Relaxed structures from a DFT study of Li on Ga's site in Ga2O3 (C2/m)

They can include metastable forms and reference structures, such as a clean host or a free molecule. Learned potentials proposed many of the starting structures, and made any amorphous part.

A periodic cell (Ga67LiO102, charge -2), relaxed in DD-r2SCAN (26.5% exact exchange):
170
Lattice="-3.3153 -4.5262 -11.2031 -1.3831 -12.0698 5.6015 -10.7797 6.0349 -5.6015" pbc="T T T"
Ga -13.412 1.503 -15.157
O -12.951 -4.529 -13.402
O -12.957 -1.509 -13.399
O -12.954 1.502 -13.396
Ga -10.086 -3.016 -12.852
Ga -10.102 0.002 -12.851
O -9.097 -4.518 -12.563
O -9.107 -1.502 -12.574
Ga -13.284 -6.038 -12.25
Ga -13.293 -3.022 -12.247
Ga -13.323 -0.001 -12.245
O -11.416 -6.035 -11.569
O -5.332 -4.524 -11.565
O -11.423 -3.017 -11.574
O -11.437 0 -11.569
O -13.448 -4.528 -10.854
O -7.373 -3.011 -10.851
O -13.469 -1.507 -10.852
O -13.457 -7.549 -10.85
O -7.374 -6.033 -10.85
Ga -11.588 -10.559 -10.166
Ga -11.585 -7.543 -10.164
Ga -5.511 -6.036 -10.157
Ga -11.569 -4.528 -10.152
Ga -5.505 -3.013 -10.157
Ga -11.591 -1.512 -10.169
Ga -11.598 1.505 -10.172
O -9.699 -7.54 -9.856
O -3.605 -6.042 -9.855
O -9.677 -4.526 -9.851
O -9.702 -1.512 -9.867
O -9.703 1.498 -9.838
Ga -8.705 -9.034 -9.533
Ga -8.688 -6.035 -9.511
Ga -8.69 -3.014 -9.514
Ga -8.712 -0.014 -9.541
O -11.925 -12.071 -9.016
O -11.938 -9.056 -9.013
O -5.804 -7.563 -9.029
O -11.947 -6.044 -9.022
O -5.817 -4.525 -9.023
O -11.946 -3.01 -9.025
O -5.794 -1.488 -9.031
O -11.94 0.001 -9.018
O -11.945 3.013 -9.019
O -8.259 -12.063 -7.779
O -8.261 -9.063 -7.775
O -8.107 -6.141 -7.841
O -8.106 -2.913 -7.846
O -8.258 0.01 -7.785
Ga -5.391 -10.561 -7.251
Ga -5.411 -7.542 -7.254
Ga -11.453 -6.01 -7.252
Ga -11.449 -3.043 -7.255
Ga -5.403 -1.512 -7.256
Ga -11.471 -0.009 -7.257
Ga -11.481 3.014 -7.26
Ga -11.481 -9.044 -7.249
Ga -5.478 -4.527 -7.228
O -4.405 -12.07 -6.967
O -10.505 -10.561 -6.961
O -4.405 -9.053 -6.975
O -10.498 -7.545 -6.972
O -4.427 -6.03 -6.985
O -10.513 -4.527 -6.993
O -4.424 -3.028 -6.984
O -10.493 -1.509 -6.979
O -10.498 1.508 -6.971
O -10.497 4.521 -6.968
Li -8.563 -4.526 -6.718
Ga -8.576 -1.577 -6.653
Ga -8.595 -13.574 -6.625
Ga -8.603 -10.547 -6.62
Ga -8.583 -7.476 -6.648
Ga -2.541 -3.027 -6.642
Ga -8.594 1.495 -6.635
O -6.713 -13.573 -5.967
O -6.71 -10.577 -5.957
O -12.818 -9.062 -5.964
O -12.81 -6.051 -5.958
O -6.707 1.53 -5.962
O -6.692 -7.593 -5.941
O -6.646 -4.527 -5.851
O -6.688 -1.46 -5.947
O -8.763 -12.077 -5.233
O -8.759 -9.099 -5.228
O -8.742 -6.189 -5.182
O -2.698 -4.529 -5.245
O -8.738 -2.868 -5.187
O -2.691 -1.515 -5.244
O -8.751 0.042 -5.24
O -8.76 3.024 -5.244
Ga -6.871 -12.057 -4.571
Ga -6.884 -9.038 -4.563
Ga -12.977 -7.547 -4.571
Ga -6.923 -6.008 -4.59
Ga -6.922 -3.043 -4.591
Ga -6.882 -0.01 -4.568
Ga -6.88 3.015 -4.569
O -4.983 -15.088 -4.252
O -4.968 -12.066 -4.245
O -4.974 -9.065 -4.231
O -11.097 -7.56 -4.224
O -4.999 -6.044 -4.207
O -11.066 -4.534 -4.223
O -5 -3.004 -4.21
O -11.087 -1.509 -4.227
O -4.978 0.022 -4.235
O -11.067 1.496 -4.248
Ga -4.001 -13.582 -3.955
Ga -3.983 -10.563 -3.951
Ga -10.092 -9.061 -3.958
Ga -10.074 -6.053 -3.974
Ga -4.037 -4.523 -3.956
Ga -10.068 -3.019 -3.979
Ga -10.077 -0.014 -3.967
Ga -10.093 3.009 -3.959
Ga -4.014 -7.543 -3.948
Ga -4.02 -1.501 -3.948
O -7.204 -10.559 -3.408
O -7.189 -7.554 -3.393
O -7.267 -4.526 -3.376
O -7.191 -1.495 -3.398
O -7.215 1.515 -3.413
O -3.56 -13.59 -2.19
O -3.543 -10.565 -2.186
O -9.647 -9.057 -2.189
O -3.556 -7.542 -2.183
O -9.659 -6.045 -2.188
O -3.561 -4.522 -2.189
O -9.654 -3.02 -2.192
O -3.551 -1.498 -2.188
O -3.549 1.518 -2.186
Ga -6.762 -10.562 -1.646
Ga -6.759 -7.545 -1.642
Ga -6.775 -4.525 -1.641
Ga -6.761 -1.507 -1.644
O -5.78 -12.073 -1.369
O -11.877 -4.53 -1.363
O -5.775 -9.056 -1.345
O -5.788 -6.031 -1.335
O -5.786 -3.02 -1.349
Ga -9.978 -4.53 -1.052
Ga -3.89 -12.077 -1.038
Ga -3.881 -9.053 -1.034
Ga -9.98 -7.548 -1.042
Ga -3.895 -6.028 -1.035
Ga -3.895 -3.009 -1.033
Ga -3.892 0.007 -1.024
O -2.023 -9.041 -0.355
O -8.098 -7.542 -0.358
O -2.023 -6.03 -0.363
O -8.11 -4.533 -0.356
O -2.023 -3.021 -0.367
O -4.053 -10.558 0.359
O -4.062 -7.535 0.368
O -10.146 -6.041 0.36
O -4.062 -4.524 0.37
Ga -2.169 -10.565 1.027
Ga -2.187 -7.55 1.037
Ga -2.183 -4.535 1.032
O -6.365 -9.039 1.37
O -6.377 -6.023 1.374
Ga -5.375 -10.547 1.654
Ga -5.387 -7.527 1.661
O -2.539 -12.07 2.187
O -2.535 -9.06 2.189
O -2.533 -6.04 2.19
Ga -2.079 -12.072 3.946
Ga -2.073 -9.053 3.947

A periodic cell (Ga67LiO102, charge -1, net moment 1 μB), relaxed in r2SCAN:
170
Lattice="-3.3555 -4.5596 -11.2827 -1.3864 -12.1589 5.6413 -10.8701 6.0794 -5.6413" pbc="T T T"
Ga -13.523 1.519 -15.258
O -13.061 -4.556 -13.485
O -13.063 -1.521 -13.486
O -13.068 1.514 -13.485
Ga -10.183 -3.03 -12.943
Ga -10.185 0.023 -12.942
O -9.19 -4.55 -12.657
O -9.196 -1.506 -12.656
Ga -13.399 -6.081 -12.326
Ga -13.409 -3.039 -12.325
Ga -13.417 -0.001 -12.325
O -11.513 -6.077 -11.663
O -5.393 -4.56 -11.628
O -11.521 -3.038 -11.641
O -11.523 -0.002 -11.641
O -13.566 -7.585 -10.912
O -7.449 -6.081 -10.917
O -13.571 -4.568 -10.913
O -7.444 -3.034 -10.92
O -13.579 -1.523 -10.922
Ga -11.687 -10.632 -10.224
Ga -11.671 -7.598 -10.22
Ga -5.561 -6.082 -10.233
Ga -11.67 -4.555 -10.222
Ga -5.556 -3.039 -10.231
Ga -11.685 -1.518 -10.227
Ga -11.685 1.534 -10.245
O -9.76 -7.604 -9.914
O -3.647 -6.08 -9.906
O -9.76 -4.556 -9.913
O -9.771 -1.521 -9.908
O -9.774 1.516 -9.907
Ga -8.772 -9.123 -9.61
Ga -8.785 -6.08 -9.597
Ga -8.774 -3.036 -9.609
Ga -8.781 -0.001 -9.619
O -12.046 -12.154 -9.075
O -12.034 -9.117 -9.074
O -5.897 -7.609 -9.083
O -11.998 -6.076 -9.085
O -5.905 -4.561 -9.077
O -12.032 -3.035 -9.076
O -5.893 -1.516 -9.075
O -12.035 0.007 -9.08
O -12.031 3.051 -9.086
O -8.268 -9.133 -7.851
O -8.249 -6.081 -7.851
O -8.313 -12.158 -7.845
O -8.269 -3.028 -7.85
O -8.313 0.001 -7.846
Ga -5.442 -10.647 -7.308
Ga -11.549 -9.053 -7.295
Ga -5.456 -7.607 -7.302
Ga -5.457 -4.564 -7.3
Ga -11.545 -3.102 -7.298
Ga -5.424 -1.515 -7.298
Ga -11.562 -0.016 -7.308
Ga -11.569 3.037 -7.316
Li -11.597 -6.08 -7.182
O -4.443 -12.164 -7.018
O -10.578 -10.622 -7.023
O -4.451 -9.124 -7.016
O -10.536 -7.594 -7.005
O -4.461 -6.086 -7.015
O -10.537 -4.565 -7.006
O -4.455 -3.05 -7.019
O -10.574 -1.534 -7.025
O -10.577 1.515 -7.019
O -10.572 4.552 -7
Ga -8.669 -13.675 -6.684
Ga -8.672 -10.633 -6.689
Ga -8.691 -7.595 -6.703
Ga -8.69 -4.566 -6.704
Ga -2.54 -3.039 -6.681
Ga -8.667 -1.526 -6.691
Ga -8.665 1.519 -6.689
O -6.773 -13.682 -6.004
O -6.772 -10.65 -5.998
O -12.91 -9.13 -6.006
O -6.784 -7.609 -5.996
O -6.785 -4.556 -5.994
O -6.768 -1.508 -6
O -6.771 1.522 -6
O -12.98 -6.081 -5.897
O -8.831 -12.163 -5.28
O -8.822 -9.143 -5.27
O -8.817 -6.082 -5.275
O -2.712 -4.573 -5.28
O -8.822 -3.019 -5.273
O -2.741 -1.566 -5.279
O -8.83 0.006 -5.283
O -8.831 3.039 -5.281
Ga -6.939 -12.158 -4.597
Ga -6.947 -9.12 -4.594
Ga -13.085 -7.561 -4.617
Ga -6.953 -6.079 -4.597
Ga -6.949 -3.041 -4.597
Ga -6.941 0.002 -4.599
Ga -6.948 3.045 -4.592
O -5.031 -15.201 -4.269
O -5.029 -12.16 -4.273
O -5.035 -9.118 -4.271
O -11.163 -7.607 -4.263
O -5.04 -6.08 -4.265
O -11.16 -4.555 -4.265
O -5.047 -3.045 -4.255
O -11.154 -1.519 -4.266
O -5.037 0.004 -4.254
O -11.156 1.519 -4.269
Ga -4.042 -13.681 -3.976
Ga -4.045 -10.638 -3.974
Ga -10.169 -9.122 -3.983
Ga -4.046 -7.598 -3.976
Ga -10.176 -6.082 -4.009
Ga -4.046 -4.56 -3.977
Ga -10.166 -3.041 -3.982
Ga -4.051 -1.524 -3.973
Ga -10.164 -0.001 -3.978
Ga -10.169 3.041 -3.979
O -7.281 -10.644 -3.429
O -7.294 -7.601 -3.432
O -7.3 -4.559 -3.43
O -7.293 -1.514 -3.438
O -7.298 1.523 -3.434
O -3.58 -13.688 -2.208
O -3.579 -10.632 -2.208
O -9.701 -9.122 -2.206
O -3.583 -7.596 -2.205
O -9.711 -6.081 -2.22
O -3.576 -4.558 -2.204
O -9.703 -3.042 -2.205
O -3.588 -1.52 -2.198
O -3.586 1.525 -2.197
Ga -6.806 -10.646 -1.655
Ga -6.828 -7.596 -1.661
Ga -6.828 -4.556 -1.661
Ga -6.821 -1.514 -1.668
O -5.808 -12.16 -1.367
O -5.835 -9.112 -1.374
O -5.836 -6.076 -1.372
O -11.955 -4.558 -1.357
O -5.834 -3.038 -1.375
Ga -10.05 -7.597 -1.055
Ga -10.045 -4.564 -1.054
Ga -3.866 -12.16 -1.039
Ga -3.92 -9.121 -1.039
Ga -3.923 -6.08 -1.045
Ga -3.925 -3.039 -1.04
Ga -3.925 0.001 -1.041
O -2.035 -9.11 -0.365
O -8.167 -7.594 -0.358
O -2.031 -6.079 -0.363
O -8.165 -4.559 -0.359
O -2.033 -3.04 -0.363
O -4.125 -10.592 0.363
O -4.091 -7.588 0.361
O -10.218 -6.076 0.359
O -4.087 -4.562 0.359
Ga -2.213 -10.682 1.024
Ga -2.194 -7.619 1.036
Ga -2.195 -4.569 1.041
O -6.432 -9.109 1.386
O -6.418 -6.077 1.375
Ga -5.434 -10.63 1.669
Ga -5.425 -7.597 1.665
O -2.543 -9.134 2.197
O -2.54 -6.091 2.198
O -2.586 -12.16 2.26
Ga -2.078 -12.161 4.002
Ga -2.083 -9.125 3.969

A periodic cell (Ga67LiO102, charge -2), relaxed in r2SCAN:
170
Lattice="-3.3555 -4.5596 -11.2827 -1.3864 -12.1589 5.6413 -10.8701 6.0794 -5.6413" pbc="T T T"
Ga -13.534 1.515 -15.262
O -13.059 -4.563 -13.497
O -13.065 -1.521 -13.494
O -13.062 1.514 -13.491
Ga -10.18 -3.037 -12.946
Ga -10.197 0.003 -12.945
O -9.184 -4.551 -12.656
O -9.194 -1.512 -12.667
Ga -13.403 -6.083 -12.339
Ga -13.411 -3.045 -12.335
Ga -13.441 -0.002 -12.333
O -11.525 -3.039 -11.654
O -11.519 -6.08 -11.649
O -5.388 -4.557 -11.644
O -11.539 0 -11.649
O -13.576 -7.605 -10.93
O -7.446 -6.078 -10.927
O -13.566 -4.561 -10.934
O -7.445 -3.033 -10.929
O -13.587 -1.518 -10.931
Ga -11.691 -10.637 -10.237
Ga -11.687 -7.598 -10.235
Ga -5.566 -6.08 -10.228
Ga -11.67 -4.562 -10.224
Ga -5.561 -3.036 -10.228
Ga -11.692 -1.523 -10.24
Ga -11.7 1.517 -10.243
O -9.786 -7.595 -9.924
O -3.646 -6.086 -9.923
O -9.763 -4.559 -9.92
O -9.789 -1.523 -9.936
O -9.79 1.51 -9.906
Ga -8.786 -9.101 -9.599
Ga -8.767 -6.08 -9.571
Ga -8.769 -3.036 -9.575
Ga -8.792 -0.014 -9.607
O -12.039 -12.16 -9.081
O -12.051 -9.123 -9.077
O -5.869 -7.618 -9.093
O -12.059 -6.088 -9.087
O -5.882 -4.558 -9.086
O -12.059 -3.032 -9.09
O -5.86 -1.499 -9.094
O -12.053 0 -9.083
O -12.058 3.035 -9.083
O -8.175 -6.179 -7.891
O -8.175 -2.942 -7.896
O -8.324 -12.152 -7.834
O -8.326 -9.13 -7.83
O -8.323 0.009 -7.841
Ga -5.442 -10.639 -7.305
Ga -11.578 -9.109 -7.303
Ga -5.461 -7.598 -7.307
Ga -11.551 -6.051 -7.306
Ga -5.528 -4.561 -7.279
Ga -11.547 -3.069 -7.309
Ga -5.453 -1.523 -7.308
Ga -11.569 -0.011 -7.311
Ga -11.579 3.035 -7.314
O -4.448 -12.159 -7.018
O -10.595 -10.638 -7.013
O -4.448 -9.12 -7.026
O -10.589 -7.598 -7.024
O -4.469 -6.075 -7.037
O -10.599 -4.561 -7.043
O -4.467 -3.05 -7.036
O -10.583 -1.523 -7.031
O -10.588 1.518 -7.023
O -10.588 4.554 -7.019
Li -8.638 -4.559 -6.755
Ga -8.67 -13.675 -6.673
Ga -8.678 -10.625 -6.669
Ga -8.659 -7.531 -6.698
Ga -2.569 -3.049 -6.69
Ga -8.652 -1.589 -6.703
Ga -8.67 1.506 -6.685
O -6.772 -13.673 -6.007
O -6.77 -10.653 -5.997
O -12.924 -9.128 -6.004
O -6.752 -7.646 -5.982
O -12.916 -6.095 -5.997
O -6.748 -1.474 -5.987
O -6.767 1.539 -6.002
O -6.707 -4.561 -5.894
O -8.837 -12.164 -5.273
O -8.834 -9.162 -5.269
O -2.726 -4.563 -5.285
O -2.719 -1.526 -5.283
O -8.826 0.038 -5.282
O -8.835 3.045 -5.284
O -8.817 -6.223 -5.226
O -8.813 -2.901 -5.231
Ga -6.93 -12.147 -4.602
Ga -6.942 -9.105 -4.594
Ga -13.082 -7.602 -4.602
Ga -6.982 -6.052 -4.622
Ga -6.981 -3.065 -4.623
Ga -6.941 -0.011 -4.6
Ga -6.939 3.038 -4.601
O -5.027 -15.199 -4.28
O -5.012 -12.155 -4.273
O -5.018 -9.131 -4.259
O -11.187 -7.615 -4.252
O -11.156 -4.567 -4.25
O -11.177 -1.521 -4.256
O -5.022 0.02 -4.264
O -11.157 1.507 -4.276
O -5.043 -6.088 -4.235
O -5.044 -3.026 -4.238
Ga -4.037 -13.682 -3.98
Ga -4.018 -10.64 -3.977
Ga -10.174 -9.127 -3.985
Ga -4.049 -7.599 -3.974
Ga -10.154 -6.098 -4.002
Ga -4.073 -4.556 -3.982
Ga -10.148 -3.041 -4.006
Ga -4.055 -1.513 -3.972
Ga -10.159 -0.014 -3.994
Ga -10.175 3.032 -3.985
O -7.274 -10.637 -3.433
O -7.26 -7.609 -3.419
O -7.337 -4.559 -3.402
O -7.261 -1.507 -3.424
O -7.285 1.526 -3.438
O -3.581 -13.689 -2.205
O -3.565 -10.643 -2.201
O -9.715 -9.124 -2.205
O -3.577 -7.597 -2.198
O -9.727 -6.089 -2.204
O -3.582 -4.555 -2.204
O -9.722 -3.042 -2.208
O -3.572 -1.509 -2.202
O -3.57 1.529 -2.2
Ga -6.816 -10.64 -1.661
Ga -6.814 -7.601 -1.657
Ga -6.83 -4.558 -1.657
Ga -6.815 -1.517 -1.659
O -5.826 -12.161 -1.38
O -5.822 -9.122 -1.357
O -11.97 -4.564 -1.374
O -5.833 -3.042 -1.361
O -5.835 -6.075 -1.347
Ga -10.058 -7.604 -1.052
Ga -10.056 -4.564 -1.061
Ga -3.922 -12.165 -1.045
Ga -3.913 -9.12 -1.042
Ga -3.927 -6.072 -1.044
Ga -3.927 -3.031 -1.041
Ga -3.925 0.007 -1.031
O -2.039 -9.108 -0.355
O -8.161 -7.599 -0.359
O -2.038 -6.075 -0.363
O -8.172 -4.566 -0.356
O -2.038 -3.043 -0.367
O -4.085 -10.636 0.36
O -4.093 -7.591 0.368
O -10.225 -6.086 0.36
O -4.093 -4.558 0.37
Ga -2.184 -10.643 1.036
Ga -2.201 -7.606 1.045
Ga -2.198 -4.569 1.04
O -6.413 -9.107 1.381
O -6.425 -6.069 1.385
Ga -5.415 -10.626 1.668
Ga -5.427 -7.584 1.675
O -2.565 -12.159 2.202
O -2.561 -9.126 2.205
O -2.558 -6.084 2.205
Ga -2.091 -12.162 3.972
Ga -2.084 -9.12 3.973

A periodic cell (Ga67LiO102, net moment 2 μB), relaxed in HSEsol:
170
Lattice="-3.3306 -4.5281 -11.1936 -1.3762 -12.0749 5.5968 -10.7897 6.0374 -5.5968" pbc="T T T"
Ga -13.426 1.508 -15.141
O -12.961 -4.53 -13.373
O -12.967 -1.503 -13.386
O -12.961 1.514 -13.382
Ga -10.099 -3.013 -12.856
Ga -10.112 0.003 -12.841
O -9.124 -1.503 -12.557
O -9.127 -4.523 -12.546
Ga -13.313 -6.04 -12.229
Ga -13.304 -3.011 -12.242
Ga -13.308 0.008 -12.23
O -11.434 -3.014 -11.566
O -11.425 -6.042 -11.549
O -5.363 -4.534 -11.536
O -11.439 0.001 -11.547
O -13.464 -7.523 -10.809
O -7.398 -6.046 -10.827
O -13.455 -4.556 -10.814
O -7.399 -3.02 -10.833
O -13.472 -1.514 -10.841
Ga -11.602 -10.578 -10.155
Ga -11.59 -7.586 -10.226
Ga -5.519 -6.042 -10.152
Ga -11.578 -4.469 -10.2
Ga -11.604 1.523 -10.156
Ga -5.53 -3.023 -10.149
Ga -11.605 -1.493 -10.139
O -3.618 -6.037 -9.841
O -9.704 -4.537 -9.827
O -9.706 -1.512 -9.837
O -9.702 1.505 -9.844
O -9.738 -7.531 -9.738
Ga -8.722 -9.053 -9.537
Ga -8.704 -6.032 -9.519
Ga -8.719 -3.017 -9.53
Ga -8.722 -0.005 -9.545
O -11.958 -12.074 -9.007
O -11.928 -9.045 -9.012
O -5.85 -7.556 -9.004
O -11.862 -6.04 -8.989
O -5.872 -4.537 -9.005
O -11.936 -3.012 -9.012
O -5.856 -1.506 -9.008
O -11.949 0.015 -9.003
O -11.907 3.044 -9.019
O -8.265 -12.067 -7.784
O -8.277 -9.045 -7.774
O -8.217 -6.062 -7.773
O -8.205 -3.006 -7.789
O -8.257 0.001 -7.787
Ga -5.4 -10.575 -7.249
Ga -11.54 -9.065 -7.245
Ga -5.373 -7.552 -7.248
Ga -5.426 -4.532 -7.241
Ga -11.444 -3.089 -7.238
Ga -5.398 -1.503 -7.243
Ga -11.479 -0.017 -7.24
Ga -11.482 3.016 -7.249
Li -11.533 -5.966 -7.064
O -4.415 -12.083 -6.958
O -10.513 -10.554 -6.966
O -4.403 -9.07 -6.956
O -4.413 -6.031 -6.961
O -10.446 -4.532 -6.955
O -4.433 -3.027 -6.965
O -10.497 -1.522 -6.969
O -10.502 1.504 -6.961
O -10.49 4.524 -6.969
O -10.497 -7.565 -6.827
Ga -8.604 -13.582 -6.635
Ga -8.61 -10.565 -6.63
Ga -8.525 -7.541 -6.601
Ga -8.639 -4.526 -6.648
Ga -2.546 -3.015 -6.628
Ga -8.607 -1.515 -6.636
Ga -8.605 1.507 -6.642
O -6.734 -13.588 -5.957
O -6.726 -10.57 -5.956
O -12.839 -9.067 -5.958
O -6.728 1.518 -5.962
O -6.689 -7.562 -5.943
O -12.899 -6.041 -5.851
O -6.743 -4.53 -5.946
O -6.725 -1.496 -5.95
O -8.766 3.022 -5.251
O -8.771 -12.072 -5.243
O -8.74 -9.07 -5.236
O -8.732 -6.061 -5.234
O -2.69 -4.534 -5.236
O -8.757 -2.996 -5.225
O -2.734 -1.556 -5.235
O -8.767 0.007 -5.243
Ga -6.896 -12.077 -4.564
Ga -13.017 -7.503 -4.585
Ga -6.906 -3.018 -4.564
Ga -6.898 0.001 -4.567
Ga -6.897 3.018 -4.565
Ga -6.876 -9.066 -4.547
Ga -6.883 -6.032 -4.549
O -11.035 -7.559 -4.437
O -5.008 -15.103 -4.235
O -5.001 -12.076 -4.247
O -4.986 -9.056 -4.24
O -4.993 -6.037 -4.23
O -11.084 -4.527 -4.206
O -5.02 -3.027 -4.215
O -11.079 -1.506 -4.227
O -5.009 0.01 -4.224
O -11.075 1.508 -4.231
Ga -10.086 -9.069 -3.968
Ga -10.095 -6.032 -3.993
Ga -10.098 -3.019 -3.951
Ga -10.092 3.019 -3.956
Ga -4.037 -13.592 -3.946
Ga -4.02 -10.568 -3.946
Ga -4.006 -7.546 -3.946
Ga -4.015 -4.525 -3.944
Ga -4.041 -1.51 -3.942
Ga -10.09 -0.001 -3.946
O -7.227 -10.571 -3.404
O -7.225 -7.551 -3.407
O -7.247 -4.528 -3.403
O -7.237 -1.505 -3.406
O -7.249 1.513 -3.416
O -3.549 -13.59 -2.196
O -3.536 -10.572 -2.198
O -9.653 -9.051 -2.206
O -3.552 -7.544 -2.186
O -9.661 -6.056 -2.217
O -3.558 -4.523 -2.18
O -9.637 -3.022 -2.179
O -3.576 -1.511 -2.179
O -3.565 1.513 -2.183
Ga -6.765 -4.531 -1.656
Ga -6.769 -1.507 -1.653
Ga -6.756 -10.573 -1.641
Ga -6.767 -7.552 -1.648
O -5.77 -12.08 -1.36
O -5.782 -9.057 -1.366
O -5.789 -6.038 -1.356
O -11.876 -4.525 -1.331
O -5.804 -3.02 -1.315
Ga -9.988 -4.544 -1.064
Ga -3.855 -12.074 -1.029
Ga -3.879 -9.063 -1.035
Ga -9.977 -7.551 -1.044
Ga -3.892 -6.041 -1.034
Ga -3.897 -3.018 -1.028
Ga -3.899 0.003 -1.035
O -2.017 -9.049 -0.362
O -8.107 -7.542 -0.363
O -2.023 -6.03 -0.354
O -8.109 -4.535 -0.37
O -2.021 -3.018 -0.357
O -4.094 -10.523 0.357
O -4.061 -7.533 0.356
O -10.14 -6.028 0.352
O -4.068 -4.518 0.367
Ga -2.195 -10.6 1.015
Ga -2.183 -7.565 1.029
Ga -2.182 -4.537 1.036
O -6.388 -9.042 1.369
O -6.377 -6.03 1.361
Ga -5.398 -10.553 1.649
Ga -5.386 -7.542 1.645
O -2.543 -12.082 2.238
O -2.531 -9.07 2.18
O -2.532 -6.044 2.185
Ga -2.076 -9.062 3.938
Ga -2.069 -12.076 3.977

A periodic cell (Ga67LiO102, charge -1, net moment 1 μB), relaxed in HSEsol:
170
Lattice="-3.3306 -4.5281 -11.1936 -1.3762 -12.0749 5.5968 -10.7897 6.0374 -5.5968" pbc="T T T"
Ga -13.424 1.508 -15.142
O -12.973 -4.526 -13.372
O -12.973 -1.507 -13.383
O -12.974 1.505 -13.381
Ga -10.099 -3.003 -12.851
Ga -10.112 0.028 -12.837
O -9.129 -1.491 -12.554
O -9.126 -4.516 -12.546
Ga -13.308 -6.04 -12.226
Ga -13.32 -3.01 -12.238
Ga -13.322 0.004 -12.23
O -11.425 -6.033 -11.555
O -11.439 -3.012 -11.566
O -5.358 -4.528 -11.537
O -11.444 -0.003 -11.549
O -13.455 -7.518 -10.81
O -7.393 -6.039 -10.831
O -13.461 -4.549 -10.813
O -7.396 -3.017 -10.83
O -13.48 -1.516 -10.839
Ga -11.574 -7.594 -10.195
Ga -5.519 -6.04 -10.153
Ga -11.574 -4.474 -10.198
Ga -5.522 -3.019 -10.151
Ga -11.601 1.53 -10.168
Ga -11.605 -10.571 -10.139
Ga -11.606 -1.493 -10.143
O -9.699 -7.539 -9.831
O -3.62 -6.037 -9.832
O -9.7 -4.537 -9.831
O -9.705 -1.513 -9.835
O -9.707 1.503 -9.831
Ga -8.713 -9.056 -9.529
Ga -8.704 -6.037 -9.512
Ga -8.717 -3.019 -9.526
Ga -8.721 -0.003 -9.543
O -11.958 -12.077 -9.002
O -11.939 -9.057 -9.012
O -5.847 -7.557 -9.014
O -11.88 -6.033 -8.998
O -5.856 -4.529 -9.008
O -11.936 -3.011 -9.015
O -5.844 -1.505 -9.004
O -11.949 0.014 -9.008
O -11.948 3.03 -9.014
O -8.257 -12.073 -7.782
O -8.196 -9.073 -7.79
O -8.156 -6.039 -7.789
O -8.198 -3.002 -7.789
O -8.256 -0.001 -7.784
Ga -5.408 -10.574 -7.251
Ga -11.482 3.016 -7.258
Ga -11.45 -8.974 -7.237
Ga -5.424 -7.553 -7.243
Ga -5.421 -4.531 -7.241
Ga -11.444 -3.095 -7.241
Ga -5.382 -1.506 -7.239
Ga -11.476 -0.017 -7.248
O -4.415 -12.081 -6.958
O -10.501 -10.546 -6.97
O -4.423 -9.062 -6.957
O -10.439 -7.545 -6.965
Li -11.454 -6.036 -7.034
O -4.432 -6.044 -6.959
O -10.438 -4.527 -6.964
O -4.418 -3.03 -6.965
O -10.496 -1.523 -6.972
O -10.499 1.504 -6.961
O -10.496 4.521 -6.937
Ga -8.635 -7.54 -6.653
Ga -8.633 -4.537 -6.653
Ga -8.607 -13.577 -6.629
Ga -8.61 -10.556 -6.634
Ga -2.516 -3.015 -6.631
Ga -8.604 -1.518 -6.635
Ga -8.601 1.506 -6.638
O -6.729 -13.59 -5.956
O -6.725 -10.581 -5.95
O -12.814 -9.066 -5.961
O -6.717 -1.494 -5.951
O -6.72 1.511 -5.954
O -6.738 -7.56 -5.944
O -6.738 -4.52 -5.944
O -12.883 -6.039 -5.844
O -8.768 -12.082 -5.237
O -8.756 -9.089 -5.224
O -8.748 -6.04 -5.228
O -2.693 -4.541 -5.242
O -8.753 -2.988 -5.225
O -2.719 -1.554 -5.24
O -8.764 0.007 -5.24
O -8.764 3.017 -5.242
Ga -6.893 -12.074 -4.562
Ga -6.903 -9.057 -4.558
Ga -12.987 -7.508 -4.577
Ga -6.907 -6.039 -4.564
Ga -6.9 -3.019 -4.564
Ga -6.888 0 -4.567
Ga -6.896 3.021 -4.561
O -4.998 -15.099 -4.24
O -4.996 -12.077 -4.247
O -5.001 -9.054 -4.243
O -11.09 -7.555 -4.202
O -5.006 -6.036 -4.234
O -11.086 -4.526 -4.198
O -5.01 -3.022 -4.222
O -11.073 -1.51 -4.231
O -4.999 0.007 -4.221
O -11.074 1.506 -4.236
Ga -10.1 -9.058 -3.956
Ga -10.104 -6.043 -3.981
Ga -10.092 -3.024 -3.953
Ga -10.096 3.019 -3.954
Ga -4.025 -13.59 -3.947
Ga -4.029 -10.562 -3.945
Ga -4.021 -7.544 -3.948
Ga -4.018 -4.527 -3.949
Ga -4.02 -1.511 -3.944
Ga -10.09 -0.003 -3.948
O -7.219 -10.572 -3.4
O -7.235 -7.549 -3.402
O -7.243 -4.526 -3.406
O -7.234 -1.501 -3.407
O -7.242 1.512 -3.413
O -3.547 -13.587 -2.197
O -3.545 -10.566 -2.197
O -9.633 -9.063 -2.19
O -3.559 -7.544 -2.189
O -9.637 -6.044 -2.202
O -3.561 -4.527 -2.185
O -9.636 -3.018 -2.18
O -3.572 -1.509 -2.178
O -3.571 1.517 -2.177
Ga -6.767 -4.529 -1.657
Ga -6.766 -1.503 -1.652
Ga -6.752 -10.574 -1.639
Ga -6.774 -7.55 -1.645
O -5.761 -12.078 -1.355
O -5.785 -9.053 -1.362
O -5.792 -6.038 -1.357
O -5.794 -3.018 -1.353
O -11.87 -4.526 -1.334
Ga -9.975 -7.55 -1.052
Ga -9.976 -4.542 -1.058
Ga -3.836 -12.077 -1.026
Ga -3.882 -9.061 -1.033
Ga -3.893 -6.04 -1.035
Ga -3.896 -3.019 -1.03
Ga -3.896 0.003 -1.031
O -2.017 -9.047 -0.365
O -8.106 -7.544 -0.354
O -2.019 -6.035 -0.361
O -8.105 -4.531 -0.369
O -2.02 -3.02 -0.361
O -4.091 -10.519 0.357
O -4.06 -7.535 0.357
O -10.14 -6.032 0.353
O -4.062 -4.526 0.359
Ga -2.193 -10.607 1.02
Ga -2.177 -7.569 1.024
Ga -2.182 -4.538 1.032
O -6.384 -9.044 1.373
O -6.374 -6.033 1.36
Ga -5.392 -10.555 1.653
Ga -5.384 -7.541 1.65
O -2.578 -12.075 2.245
O -2.528 -9.07 2.18
O -2.517 -6.051 2.178
Ga -2.072 -9.063 3.938
Ga -2.064 -12.078 3.972
